Relaxed surfaces of ZnAlTeSb (Pmn21)

Miller indices refer to the conventional cell with roughly a = 4.3 Å, b = 8.7 Å, c = 6.2 Å. A slab's termination, or an adsorbate's site, needn't be the most stable one. Unless it was free, the lattice is the bulk crystal's, which may come from another functional.

A (010) slab (4 Al, 4 Sb, 4 Te and 4 Zn atoms), relaxed in r2SCAN:
16
Lattice="4.3495 0 0 0 6.1411 0 0 0 29.5546" pbc="T T F"
Te 0 1.454 7.005
Zn 2.175 2.737 7.732
Al 0 0.119 9.306
Sb 2.175 4.736 9.352
Sb 0 1.642 11.508
Al 2.175 3.177 11.513
Zn 0 0.072 13.589
Te 2.175 4.649 13.74
Te 0 1.578 15.815
Zn 2.175 3.142 15.965
Al 0 0.106 18.041
Sb 2.175 4.712 18.047
Sb 0 1.666 20.203
Al 2.175 3.19 20.249
Zn 0 5.808 21.822
Te 2.175 4.524 22.55
